Relaxed structures from a DFT study of an adlayer of atomic I on Si-terminated NiSi2(111)

They can include metastable forms and reference structures, such as a clean host or a free molecule. Learned potentials proposed many of the starting structures, and made any amorphous part.

A slab (INi36Si72), relaxed in rev-vdW-DF2 with the first 54 atoms held:
109
Lattice="11.5344 0 0 -5.7672 9.9891 0 0 0 27.5" pbc="T T F"
Si 0 2.22 6
Si 3.845 2.22 6
Si 7.69 2.22 6
Si -1.922 5.55 6
Si 1.922 5.55 6
Si 5.767 5.55 6
Si -3.845 8.879 6
Si 0 8.879 6
Si 3.845 8.879 6
Ni 1.922 1.11 6.785
Ni 5.767 1.11 6.785
Ni 9.612 1.11 6.785
Ni 0 4.44 6.785
Ni 3.845 4.44 6.785
Ni 7.69 4.44 6.785
Ni -1.922 7.769 6.785
Ni 1.922 7.769 6.785
Ni 5.767 7.769 6.785
Si 0 0 7.57
Si 3.845 0 7.57
Si 7.69 0 7.57
Si -1.922 3.33 7.57
Si 1.922 3.33 7.57
Si 5.767 3.33 7.57
Si -3.845 6.659 7.57
Si 0 6.659 7.57
Si 3.845 6.659 7.57
Si 1.922 1.11 9.139
Si 5.767 1.11 9.139
Si 9.612 1.11 9.139
Si 0 4.44 9.139
Si 3.845 4.44 9.139
Si 7.69 4.44 9.139
Si -1.922 7.769 9.139
Si 1.922 7.769 9.139
Si 5.767 7.769 9.139
Ni 0 0 9.924
Ni 3.845 0 9.924
Ni 7.69 0 9.924
Ni -1.922 3.33 9.924
Ni 1.922 3.33 9.924
Ni 5.767 3.33 9.924
Ni -3.845 6.659 9.924
Ni 0 6.659 9.924
Ni 3.845 6.659 9.924
Si 0 2.22 10.709
Si 3.845 2.22 10.709
Si 7.69 2.22 10.709
Si -1.922 5.55 10.709
Si 1.922 5.55 10.709
Si 5.767 5.55 10.709
Si -3.845 8.879 10.709
Si 0 8.879 10.709
Si 3.845 8.879 10.709
Si -1.889 3.309 12.273
Si 1.956 3.31 12.277
Si 5.801 3.309 12.273
Si -3.811 6.64 12.265
Si 0.035 6.641 12.273
Si 3.878 6.64 12.273
Si -5.734 9.97 12.273
Si -1.888 9.97 12.273
Si 1.956 9.969 12.276
Ni 0.035 2.198 13.064
Ni 3.883 2.198 13.063
Ni 7.726 2.201 13.063
Ni -1.89 5.53 13.057
Ni 1.958 5.53 13.064
Ni 5.807 5.53 13.058
Ni -3.808 8.854 13.058
Ni 0.034 8.857 13.063
Ni 3.884 8.857 13.063
Si 1.962 1.087 13.842
Si 0.038 4.418 13.841
Si 3.884 4.417 13.842
Si 5.807 1.087 13.854
Si 9.649 1.086 13.855
Si 7.728 4.419 13.854
Si -1.885 7.746 13.854
Si 1.961 7.749 13.855
Si 5.807 7.746 13.854
Si 7.748 2.194 15.446
Si -1.865 5.516 15.436
Si 5.822 5.515 15.436
Si -3.788 8.849 15.436
Si 0.052 8.842 15.446
Si 3.908 8.843 15.447
Si 0.048 2.181 15.46
Si 3.914 2.18 15.457
Si 1.979 5.527 15.459
Ni 1.981 1.074 16.131
Ni 0.052 4.41 16.129
Ni 3.905 4.407 16.131
Ni 5.833 1.072 16.161
Ni 9.663 1.073 16.163
Ni 7.746 4.41 16.163
Ni -1.868 7.735 16.163
Ni 1.98 7.744 16.163
Ni 5.827 7.734 16.163
Si -1.859 3.302 16.896
Si 1.98 3.296 16.912
Si 5.816 3.301 16.895
Si -3.788 6.627 16.864
Si 0.056 6.618 16.896
Si 3.902 6.616 16.896
Si -5.701 9.961 16.896
Si -1.873 9.961 16.895
Si 1.98 9.956 16.871
I 1.957 3.309 19.419

A slab (I2Ni36Si72), relaxed in rev-vdW-DF2 with the first 54 atoms held:
110
Lattice="11.5344 0 0 -5.7672 9.9891 0 0 0 27.5" pbc="T T F"
Si 0 2.22 6
Si 3.845 2.22 6
Si 7.69 2.22 6
Si -1.922 5.55 6
Si 1.922 5.55 6
Si 5.767 5.55 6
Si -3.845 8.879 6
Si 0 8.879 6
Si 3.845 8.879 6
Ni 1.922 1.11 6.785
Ni 5.767 1.11 6.785
Ni 9.612 1.11 6.785
Ni 0 4.44 6.785
Ni 3.845 4.44 6.785
Ni 7.69 4.44 6.785
Ni -1.922 7.769 6.785
Ni 1.922 7.769 6.785
Ni 5.767 7.769 6.785
Si 0 0 7.57
Si 3.845 0 7.57
Si 7.69 0 7.57
Si -1.922 3.33 7.57
Si 1.922 3.33 7.57
Si 5.767 3.33 7.57
Si -3.845 6.659 7.57
Si 0 6.659 7.57
Si 3.845 6.659 7.57
Si 1.922 1.11 9.139
Si 5.767 1.11 9.139
Si 9.612 1.11 9.139
Si 0 4.44 9.139
Si 3.845 4.44 9.139
Si 7.69 4.44 9.139
Si -1.922 7.769 9.139
Si 1.922 7.769 9.139
Si 5.767 7.769 9.139
Ni 0 0 9.924
Ni 3.845 0 9.924
Ni 7.69 0 9.924
Ni -1.922 3.33 9.924
Ni 1.922 3.33 9.924
Ni 5.767 3.33 9.924
Ni -3.845 6.659 9.924
Ni 0 6.659 9.924
Ni 3.845 6.659 9.924
Si 0 2.22 10.709
Si 3.845 2.22 10.709
Si 7.69 2.22 10.709
Si -1.922 5.55 10.709
Si 1.922 5.55 10.709
Si 5.767 5.55 10.709
Si -3.845 8.879 10.709
Si 0 8.879 10.709
Si 3.845 8.879 10.709
Si -1.891 3.31 12.276
Si 1.955 3.311 12.273
Si 5.801 3.311 12.275
Si -3.812 6.64 12.27
Si 0.033 6.642 12.276
Si 3.878 6.641 12.276
Si -5.735 9.97 12.276
Si -1.889 9.969 12.275
Si 1.956 9.97 12.284
Ni 0.037 2.201 13.055
Ni 3.878 2.2 13.053
Ni 7.725 2.204 13.06
Ni -1.888 5.53 13.055
Ni 1.957 5.527 13.055
Ni 5.804 5.53 13.056
Ni -3.81 8.857 13.056
Ni 0.031 8.856 13.06
Ni 3.884 8.856 13.06
Si 1.96 1.09 13.849
Si 5.805 1.088 13.848
Si 9.649 1.088 13.849
Si 0.038 4.418 13.849
Si 3.881 4.417 13.849
Si 1.96 7.748 13.849
Si 7.726 4.42 13.862
Si -1.887 7.747 13.862
Si 5.806 7.747 13.861
Si -1.863 5.515 15.442
Si 5.818 5.514 15.441
Si -3.789 8.853 15.441
Si 0.05 2.184 15.455
Si 3.906 2.184 15.452
Si 7.746 2.198 15.463
Si 1.978 5.524 15.455
Si 0.047 8.841 15.463
Si 3.911 8.841 15.462
Ni 1.979 1.074 16.135
Ni 5.824 1.077 16.131
Ni 9.667 1.076 16.133
Ni 0.051 4.41 16.136
Ni 3.904 4.409 16.135
Ni 1.979 7.739 16.133
Ni 7.745 4.415 16.167
Ni -1.873 7.734 16.167
Ni 5.831 7.733 16.166
Si -1.86 3.29 16.91
Si 1.979 3.297 16.93
Si 5.812 3.291 16.909
Si -3.79 6.628 16.867
Si 0.065 6.625 16.91
Si 3.889 6.624 16.909
Si -5.714 9.969 16.909
Si -1.866 9.969 16.909
Si 1.978 9.957 16.935
I 1.962 3.306 19.433
I 1.963 9.965 19.438

A slab (I2Ni36Si72), relaxed in rev-vdW-DF2 with the first 54 atoms held:
110
Lattice="11.5344 0 0 -5.7672 9.9891 0 0 0 27.5" pbc="T T F"
Si 0 2.22 6
Si 3.845 2.22 6
Si 7.69 2.22 6
Si -1.922 5.55 6
Si 1.922 5.55 6
Si 5.767 5.55 6
Si -3.845 8.879 6
Si 0 8.879 6
Si 3.845 8.879 6
Ni 1.922 1.11 6.785
Ni 5.767 1.11 6.785
Ni 9.612 1.11 6.785
Ni 0 4.44 6.785
Ni 3.845 4.44 6.785
Ni 7.69 4.44 6.785
Ni -1.922 7.769 6.785
Ni 1.922 7.769 6.785
Ni 5.767 7.769 6.785
Si 0 0 7.57
Si 3.845 0 7.57
Si 7.69 0 7.57
Si -1.922 3.33 7.57
Si 1.922 3.33 7.57
Si 5.767 3.33 7.57
Si -3.845 6.659 7.57
Si 0 6.659 7.57
Si 3.845 6.659 7.57
Si 1.922 1.11 9.139
Si 5.767 1.11 9.139
Si 9.612 1.11 9.139
Si 0 4.44 9.139
Si 3.845 4.44 9.139
Si 7.69 4.44 9.139
Si -1.922 7.769 9.139
Si 1.922 7.769 9.139
Si 5.767 7.769 9.139
Ni 0 0 9.924
Ni 3.845 0 9.924
Ni 7.69 0 9.924
Ni -1.922 3.33 9.924
Ni 1.922 3.33 9.924
Ni 5.767 3.33 9.924
Ni -3.845 6.659 9.924
Ni 0 6.659 9.924
Ni 3.845 6.659 9.924
Si 0 2.22 10.709
Si 3.845 2.22 10.709
Si 7.69 2.22 10.709
Si -1.922 5.55 10.709
Si 1.922 5.55 10.709
Si 5.767 5.55 10.709
Si -3.845 8.879 10.709
Si 0 8.879 10.709
Si 3.845 8.879 10.709
Si -1.892 3.309 12.281
Si 1.953 3.308 12.268
Si 5.798 3.312 12.276
Si -3.812 6.641 12.278
Si 0.033 6.64 12.277
Si 3.879 6.644 12.268
Si -5.734 9.97 12.275
Si -1.89 9.97 12.278
Si 1.955 9.973 12.281
Ni 1.963 5.526 13.048
Ni 0.037 2.199 13.058
Ni 3.874 2.203 13.057
Ni 7.72 2.202 13.061
Ni -1.884 5.528 13.062
Ni 5.796 5.532 13.057
Ni -3.811 8.859 13.061
Ni 0.037 8.857 13.062
Ni 3.881 8.858 13.058
Si 5.801 1.087 13.846
Si 0.041 4.417 13.841
Si 7.726 4.422 13.846
Si 1.962 7.745 13.841
Si 1.958 1.088 13.858
Si 9.646 1.09 13.852
Si 3.881 4.418 13.857
Si -1.886 7.748 13.858
Si 5.804 7.749 13.858
Si 3.898 2.192 15.442
Si 1.981 5.516 15.426
Si 5.818 5.517 15.442
Si -3.791 8.848 15.447
Si 0.061 2.177 15.454
Si 7.737 2.192 15.48
Si -1.861 5.519 15.464
Si 0.057 8.841 15.464
Si 3.912 8.848 15.454
Ni 5.812 1.078 16.135
Ni 9.666 1.079 16.132
Ni 0.067 4.404 16.127
Ni 7.74 4.417 16.135
Ni 1.987 7.729 16.127
Ni 1.982 1.071 16.166
Ni 3.9 4.408 16.167
Ni -1.868 7.738 16.165
Ni 5.83 7.737 16.166
Si -1.864 3.299 16.939
Si 1.971 3.301 16.882
Si 5.828 3.294 16.907
Si -3.791 6.623 16.887
Si 0.066 6.621 16.899
Si 3.894 6.632 16.882
Si -5.734 9.97 16.912
Si -1.865 9.961 16.887
Si 1.978 9.954 16.939
I -1.816 3.536 19.432
I 1.797 9.794 19.432

A slab (I3Ni36Si72), relaxed in rev-vdW-DF2 with the first 54 atoms held:
111
Lattice="11.5344 0 0 -5.7672 9.9891 0 0 0 27.5" pbc="T T F"
Si 0 2.22 6
Si 3.845 2.22 6
Si 7.69 2.22 6
Si -1.922 5.55 6
Si 1.922 5.55 6
Si 5.767 5.55 6
Si -3.845 8.879 6
Si 0 8.879 6
Si 3.845 8.879 6
Ni 1.922 1.11 6.785
Ni 5.767 1.11 6.785
Ni 9.612 1.11 6.785
Ni 0 4.44 6.785
Ni 3.845 4.44 6.785
Ni 7.69 4.44 6.785
Ni -1.922 7.769 6.785
Ni 1.922 7.769 6.785
Ni 5.767 7.769 6.785
Si 0 0 7.57
Si 3.845 0 7.57
Si 7.69 0 7.57
Si -1.922 3.33 7.57
Si 1.922 3.33 7.57
Si 5.767 3.33 7.57
Si -3.845 6.659 7.57
Si 0 6.659 7.57
Si 3.845 6.659 7.57
Si 1.922 1.11 9.139
Si 5.767 1.11 9.139
Si 9.612 1.11 9.139
Si 0 4.44 9.139
Si 3.845 4.44 9.139
Si 7.69 4.44 9.139
Si -1.922 7.769 9.139
Si 1.922 7.769 9.139
Si 5.767 7.769 9.139
Ni 0 0 9.924
Ni 3.845 0 9.924
Ni 7.69 0 9.924
Ni -1.922 3.33 9.924
Ni 1.922 3.33 9.924
Ni 5.767 3.33 9.924
Ni -3.845 6.659 9.924
Ni 0 6.659 9.924
Ni 3.845 6.659 9.924
Si 0 2.22 10.709
Si 3.845 2.22 10.709
Si 7.69 2.22 10.709
Si -1.922 5.55 10.709
Si 1.922 5.55 10.709
Si 5.767 5.55 10.709
Si -3.845 8.879 10.709
Si 0 8.879 10.709
Si 3.845 8.879 10.709
Si -1.894 3.312 12.279
Si 1.952 3.313 12.279
Si 5.796 3.313 12.279
Si -3.816 6.643 12.279
Si 0.029 6.643 12.279
Si 3.874 6.642 12.279
Si -5.738 9.973 12.279
Si -1.894 9.972 12.279
Si 1.952 9.972 12.279
Ni 0.03 2.202 13.05
Ni 3.876 2.202 13.051
Ni 7.72 2.203 13.051
Ni -1.891 5.531 13.051
Ni 1.952 5.533 13.051
Ni 5.797 5.532 13.051
Ni -3.815 8.862 13.051
Ni 0.03 8.861 13.051
Ni 3.876 8.861 13.051
Si 1.953 1.094 13.859
Si 5.799 1.091 13.859
Si 9.641 1.091 13.859
Si 0.032 4.421 13.859
Si 3.874 4.421 13.859
Si 7.72 4.424 13.859
Si -1.893 7.751 13.859
Si 1.953 7.754 13.859
Si 5.799 7.751 13.859
Si 0.046 2.189 15.46
Si 3.899 2.189 15.46
Si 7.739 2.196 15.46
Si -1.868 5.519 15.46
Si 1.972 5.526 15.46
Si 5.813 5.519 15.46
Si 0.046 8.849 15.46
Si 3.899 8.848 15.46
Si -3.795 8.855 15.46
Ni 1.972 1.081 16.139
Ni 5.815 1.083 16.14
Ni 9.663 1.082 16.139
Ni 0.048 4.412 16.14
Ni 3.896 4.412 16.139
Ni 7.739 4.41 16.139
Ni -1.872 7.741 16.139
Ni 1.972 7.74 16.139
Ni 5.815 7.742 16.14
Si -1.876 3.303 16.924
Si 1.971 3.302 16.948
Si 5.814 3.303 16.924
Si -3.797 6.632 16.948
Si 0.047 6.633 16.924
Si 3.891 6.632 16.924
Si -5.72 9.963 16.924
Si -1.876 9.962 16.924
Si 1.971 9.961 16.948
I 1.967 3.305 19.45
I -3.801 6.634 19.45
I 1.966 9.964 19.45

A slab (I3Ni36Si72), relaxed in rev-vdW-DF2 with the first 54 atoms held:
111
Lattice="11.5344 0 0 -5.7672 9.9891 0 0 0 27.5" pbc="T T F"
Si 0 2.22 6
Si 3.845 2.22 6
Si 7.69 2.22 6
Si -1.922 5.55 6
Si 1.922 5.55 6
Si 5.767 5.55 6
Si -3.845 8.879 6
Si 0 8.879 6
Si 3.845 8.879 6
Ni 1.922 1.11 6.785
Ni 5.767 1.11 6.785
Ni 9.612 1.11 6.785
Ni 0 4.44 6.785
Ni 3.845 4.44 6.785
Ni 7.69 4.44 6.785
Ni -1.922 7.769 6.785
Ni 1.922 7.769 6.785
Ni 5.767 7.769 6.785
Si 0 0 7.57
Si 3.845 0 7.57
Si 7.69 0 7.57
Si -1.922 3.33 7.57
Si 1.922 3.33 7.57
Si 5.767 3.33 7.57
Si -3.845 6.659 7.57
Si 0 6.659 7.57
Si 3.845 6.659 7.57
Si 1.922 1.11 9.139
Si 5.767 1.11 9.139
Si 9.612 1.11 9.139
Si 0 4.44 9.139
Si 3.845 4.44 9.139
Si 7.69 4.44 9.139
Si -1.922 7.769 9.139
Si 1.922 7.769 9.139
Si 5.767 7.769 9.139
Ni 0 0 9.924
Ni 3.845 0 9.924
Ni 7.69 0 9.924
Ni -1.922 3.33 9.924
Ni 1.922 3.33 9.924
Ni 5.767 3.33 9.924
Ni -3.845 6.659 9.924
Ni 0 6.659 9.924
Ni 3.845 6.659 9.924
Si 0 2.22 10.709
Si 3.845 2.22 10.709
Si 7.69 2.22 10.709
Si -1.922 5.55 10.709
Si 1.922 5.55 10.709
Si 5.767 5.55 10.709
Si -3.845 8.879 10.709
Si 0 8.879 10.709
Si 3.845 8.879 10.709
Si -1.893 3.313 12.284
Si 1.953 3.312 12.281
Si 5.801 3.312 12.285
Si -3.813 6.639 12.285
Si 0.03 6.64 12.271
Si 3.878 6.64 12.271
Si -5.736 9.971 12.281
Si -1.891 9.971 12.281
Si 1.954 9.972 12.271
Ni 1.956 5.537 13.05
Ni 0.04 8.856 13.05
Ni 3.872 8.856 13.05
Ni 0.031 2.202 13.06
Ni 3.88 2.201 13.059
Ni 7.723 2.195 13.054
Ni -1.884 5.533 13.054
Ni 5.798 5.532 13.054
Ni -3.811 8.858 13.059
Si 9.646 1.088 13.849
Si 0.036 4.42 13.849
Si 3.879 4.42 13.848
Si 5.801 7.749 13.848
Si 1.958 1.09 13.861
Si 5.803 1.088 13.85
Si 7.726 4.419 13.858
Si -1.886 7.75 13.85
Si 1.957 7.749 13.864
Si 1.975 5.525 15.436
Si 0.059 8.845 15.437
Si 3.892 8.845 15.436
Si 0.054 2.188 15.464
Si 3.901 2.189 15.467
Si 7.745 2.188 15.476
Si -1.867 5.518 15.476
Si 5.82 5.519 15.478
Si -3.79 8.846 15.467
Ni 5.822 1.071 16.137
Ni 9.669 1.072 16.136
Ni 0.061 4.41 16.136
Ni 3.891 4.412 16.134
Ni 7.744 4.408 16.123
Ni -1.861 7.741 16.137
Ni 5.815 7.743 16.135
Ni 1.978 1.078 16.163
Ni 1.977 7.738 16.172
Si 1.974 3.307 16.895
Si 0.047 6.625 16.901
Si 3.902 6.626 16.901
Si -5.722 9.955 16.895
Si -1.863 9.955 16.896
Si 1.976 9.966 16.901
Si -1.876 3.303 16.961
Si 5.829 3.304 16.963
Si -3.792 6.619 16.964
I -1.621 3.155 19.445
I 5.529 3.163 19.443
I -3.818 6.949 19.443

A slab (I3Ni36Si72), relaxed in rev-vdW-DF2 with the first 54 atoms held:
111
Lattice="11.5344 0 0 -5.7672 9.9891 0 0 0 27.5" pbc="T T F"
Si 0 2.22 6
Si 3.845 2.22 6
Si 7.69 2.22 6
Si -1.922 5.55 6
Si 1.922 5.55 6
Si 5.767 5.55 6
Si -3.845 8.879 6
Si 0 8.879 6
Si 3.845 8.879 6
Ni 1.922 1.11 6.785
Ni 5.767 1.11 6.785
Ni 9.612 1.11 6.785
Ni 0 4.44 6.785
Ni 3.845 4.44 6.785
Ni 7.69 4.44 6.785
Ni -1.922 7.769 6.785
Ni 1.922 7.769 6.785
Ni 5.767 7.769 6.785
Si 0 0 7.57
Si 3.845 0 7.57
Si 7.69 0 7.57
Si -1.922 3.33 7.57
Si 1.922 3.33 7.57
Si 5.767 3.33 7.57
Si -3.845 6.659 7.57
Si 0 6.659 7.57
Si 3.845 6.659 7.57
Si 1.922 1.11 9.139
Si 5.767 1.11 9.139
Si 9.612 1.11 9.139
Si 0 4.44 9.139
Si 3.845 4.44 9.139
Si 7.69 4.44 9.139
Si -1.922 7.769 9.139
Si 1.922 7.769 9.139
Si 5.767 7.769 9.139
Ni 0 0 9.924
Ni 3.845 0 9.924
Ni 7.69 0 9.924
Ni -1.922 3.33 9.924
Ni 1.922 3.33 9.924
Ni 5.767 3.33 9.924
Ni -3.845 6.659 9.924
Ni 0 6.659 9.924
Ni 3.845 6.659 9.924
Si 0 2.22 10.709
Si 3.845 2.22 10.709
Si 7.69 2.22 10.709
Si -1.922 5.55 10.709
Si 1.922 5.55 10.709
Si 5.767 5.55 10.709
Si -3.845 8.879 10.709
Si 0 8.879 10.709
Si 3.845 8.879 10.709
Si -1.889 3.314 12.279
Si 1.955 3.309 12.273
Si 5.801 3.314 12.284
Si -3.815 6.641 12.287
Si 0.027 6.64 12.271
Si 3.875 6.641 12.28
Si -5.735 9.971 12.279
Si -1.89 9.971 12.279
Si 1.956 9.976 12.276
Ni 1.948 5.529 13.045
Ni 0.038 8.859 13.044
Ni 0.037 2.203 13.054
Ni 3.88 2.2 13.057
Ni 7.728 2.204 13.054
Ni -1.886 5.53 13.058
Ni 5.795 5.53 13.056
Ni -3.81 8.864 13.056
Ni 3.874 8.861 13.054
Si 3.874 4.42 13.844
Si 1.956 7.749 13.846
Si -1.885 7.751 13.846
Si 1.958 1.091 13.866
Si 5.809 1.089 13.85
Si 9.649 1.09 13.852
Si 0.033 4.419 13.865
Si 7.721 4.424 13.861
Si 5.805 7.752 13.853
Si 0.056 2.191 15.443
Si 1.966 5.521 15.431
Si 0.052 8.849 15.445
Si 3.903 2.182 15.464
Si 7.754 2.195 15.478
Si -1.866 5.513 15.464
Si 5.81 5.519 15.484
Si 3.897 8.847 15.458
Si -3.787 8.851 15.465
Ni 5.83 1.077 16.125
Ni 9.68 1.083 16.138
Ni 3.88 4.409 16.125
Ni 7.739 4.415 16.141
Ni -1.863 7.739 16.126
Ni 1.972 7.73 16.129
Ni 5.819 7.742 16.138
Ni 1.978 1.078 16.171
Ni 0.054 4.403 16.171
Si -1.892 3.304 16.925
Si 1.975 3.303 16.883
Si 0.051 6.639 16.901
Si 3.893 6.631 16.91
Si -5.718 9.954 16.901
Si -1.844 9.958 16.915
Si 1.98 9.954 16.947
Si 5.814 3.299 16.959
Si -3.787 6.638 16.96
I 5.499 3.353 19.438
I -3.675 6.883 19.448
I 2.136 9.792 19.439

A slab (I3Ni36Si72), relaxed in rev-vdW-DF2 with the first 54 atoms held:
111
Lattice="11.5344 0 0 -5.7672 9.9891 0 0 0 27.5" pbc="T T F"
Si 0 2.22 6
Si 3.845 2.22 6
Si 7.69 2.22 6
Si -1.922 5.55 6
Si 1.922 5.55 6
Si 5.767 5.55 6
Si -3.845 8.879 6
Si 0 8.879 6
Si 3.845 8.879 6
Ni 1.922 1.11 6.785
Ni 5.767 1.11 6.785
Ni 9.612 1.11 6.785
Ni 0 4.44 6.785
Ni 3.845 4.44 6.785
Ni 7.69 4.44 6.785
Ni -1.922 7.769 6.785
Ni 1.922 7.769 6.785
Ni 5.767 7.769 6.785
Si 0 0 7.57
Si 3.845 0 7.57
Si 7.69 0 7.57
Si -1.922 3.33 7.57
Si 1.922 3.33 7.57
Si 5.767 3.33 7.57
Si -3.845 6.659 7.57
Si 0 6.659 7.57
Si 3.845 6.659 7.57
Si 1.922 1.11 9.139
Si 5.767 1.11 9.139
Si 9.612 1.11 9.139
Si 0 4.44 9.139
Si 3.845 4.44 9.139
Si 7.69 4.44 9.139
Si -1.922 7.769 9.139
Si 1.922 7.769 9.139
Si 5.767 7.769 9.139
Ni 0 0 9.924
Ni 3.845 0 9.924
Ni 7.69 0 9.924
Ni -1.922 3.33 9.924
Ni 1.922 3.33 9.924
Ni 5.767 3.33 9.924
Ni -3.845 6.659 9.924
Ni 0 6.659 9.924
Ni 3.845 6.659 9.924
Si 0 2.22 10.709
Si 3.845 2.22 10.709
Si 7.69 2.22 10.709
Si -1.922 5.55 10.709
Si 1.922 5.55 10.709
Si 5.767 5.55 10.709
Si -3.845 8.879 10.709
Si 0 8.879 10.709
Si 3.845 8.879 10.709
Si -1.893 3.312 12.285
Si 1.95 3.313 12.271
Si 5.797 3.311 12.28
Si -3.813 6.641 12.28
Si 0.031 6.642 12.285
Si 3.878 6.64 12.27
Si -5.735 9.971 12.27
Si -1.892 9.972 12.28
Si 1.955 9.97 12.284
Ni 1.96 5.53 13.05
Ni 3.884 8.855 13.047
Ni 0.035 2.198 13.051
Ni 3.869 2.206 13.053
Ni 7.722 2.199 13.06
Ni -1.889 5.53 13.059
Ni 5.798 5.531 13.058
Ni -3.816 8.863 13.057
Ni 0.034 8.861 13.059
Si 5.795 1.094 13.844
Si 9.647 1.087 13.845
Si 0.037 4.42 13.843
Si 1.959 7.75 13.847
Si 1.954 1.091 13.861
Si 3.878 4.422 13.861
Si 7.724 4.419 13.857
Si 5.802 7.748 13.862
Si -1.89 7.75 13.852
Si 0.058 2.184 15.448
Si 3.888 2.195 15.442
Si 1.986 5.516 15.447
Si 5.822 5.517 15.448
Si 3.913 8.838 15.443
Si -3.794 8.85 15.445
Si 7.744 2.185 15.487
Si -1.865 5.517 15.488
Si 0.056 8.849 15.486
Ni 5.806 1.087 16.128
Ni 9.674 1.068 16.117
Ni 0.066 4.404 16.114
Ni 7.744 4.408 16.149
Ni -1.873 7.742 16.141
Ni 1.988 7.735 16.12
Ni 1.976 1.077 16.17
Ni 3.903 4.409 16.171
Ni 5.83 7.732 16.172
Si 1.957 3.311 16.899
Si 5.821 3.299 16.899
Si -3.786 6.625 16.903
Si 3.879 6.642 16.9
Si -5.735 9.966 16.9
Si -1.871 9.959 16.897
Si -1.853 3.288 16.959
Si 0.065 6.624 16.958
Si 1.978 9.956 16.952
I 7.573 0.072 19.437
I -0.005 6.66 19.448
I -1.841 3.284 19.451

A slab (I4Ni36Si72), relaxed in rev-vdW-DF2 with the first 54 atoms held:
112
Lattice="11.5344 0 0 -5.7672 9.9891 0 0 0 27.5" pbc="T T F"
Si 0 2.22 6
Si 3.845 2.22 6
Si 7.69 2.22 6
Si -1.922 5.55 6
Si 1.922 5.55 6
Si 5.767 5.55 6
Si -3.845 8.879 6
Si 0 8.879 6
Si 3.845 8.879 6
Ni 1.922 1.11 6.785
Ni 5.767 1.11 6.785
Ni 9.612 1.11 6.785
Ni 0 4.44 6.785
Ni 3.845 4.44 6.785
Ni 7.69 4.44 6.785
Ni -1.922 7.769 6.785
Ni 1.922 7.769 6.785
Ni 5.767 7.769 6.785
Si 0 0 7.57
Si 3.845 0 7.57
Si 7.69 0 7.57
Si -1.922 3.33 7.57
Si 1.922 3.33 7.57
Si 5.767 3.33 7.57
Si -3.845 6.659 7.57
Si 0 6.659 7.57
Si 3.845 6.659 7.57
Si 1.922 1.11 9.139
Si 5.767 1.11 9.139
Si 9.612 1.11 9.139
Si 0 4.44 9.139
Si 3.845 4.44 9.139
Si 7.69 4.44 9.139
Si -1.922 7.769 9.139
Si 1.922 7.769 9.139
Si 5.767 7.769 9.139
Ni 0 0 9.924
Ni 3.845 0 9.924
Ni 7.69 0 9.924
Ni -1.922 3.33 9.924
Ni 1.922 3.33 9.924
Ni 5.767 3.33 9.924
Ni -3.845 6.659 9.924
Ni 0 6.659 9.924
Ni 3.845 6.659 9.924
Si 0 2.22 10.709
Si 3.845 2.22 10.709
Si 7.69 2.22 10.709
Si -1.922 5.55 10.709
Si 1.922 5.55 10.709
Si 5.767 5.55 10.709
Si -3.845 8.879 10.709
Si 0 8.879 10.709
Si 3.845 8.879 10.709
Si -1.893 3.316 12.292
Si 1.952 3.308 12.275
Si 5.8 3.314 12.291
Si -3.814 6.642 12.29
Si 0.031 6.642 12.275
Si 3.877 6.642 12.274
Si -5.738 9.972 12.281
Si -1.892 9.971 12.283
Si 1.953 9.978 12.283
Ni 1.956 5.529 13.038
Ni 5.794 5.532 13.049
Ni 0.039 8.858 13.045
Ni 3.871 8.857 13.046
Ni 0.032 2.203 13.054
Ni 3.876 2.202 13.053
Ni 7.723 2.204 13.054
Ni -1.881 5.535 13.052
Ni -3.813 8.865 13.055
Si 5.801 1.089 13.848
Si 9.645 1.088 13.849
Si 3.877 4.42 13.848
Si 1.956 7.747 13.844
Si 5.802 7.753 13.85
Si 1.956 1.091 13.867
Si 0.036 4.42 13.85
Si 7.724 4.43 13.856
Si -1.889 7.754 13.853
Si 1.974 5.518 15.423
Si 0.054 2.186 15.461
Si 3.897 2.186 15.463
Si 7.744 2.201 15.515
Si -1.863 5.524 15.482
Si 5.815 5.525 15.482
Si 0.056 8.847 15.454
Si 3.894 8.849 15.452
Si -3.791 8.851 15.466
Ni 5.82 1.078 16.121
Ni 9.666 1.079 16.123
Ni 0.062 4.408 16.133
Ni 3.889 4.409 16.13
Ni 7.743 4.426 16.12
Ni -1.865 7.746 16.135
Ni 1.976 7.724 16.123
Ni 5.816 7.748 16.132
Ni 1.976 1.077 16.171
Si 1.973 3.309 16.894
Si 0.052 6.63 16.909
Si 3.895 6.63 16.906
Si -5.732 9.961 16.913
Si -1.857 9.961 16.913
Si -1.873 3.309 16.966
Si 5.823 3.308 16.966
Si -3.793 6.64 16.975
Si 1.975 9.949 16.951
I -1.609 3.303 19.448
I 5.531 3.302 19.445
I 1.966 9.627 19.432
I -3.813 6.998 19.452
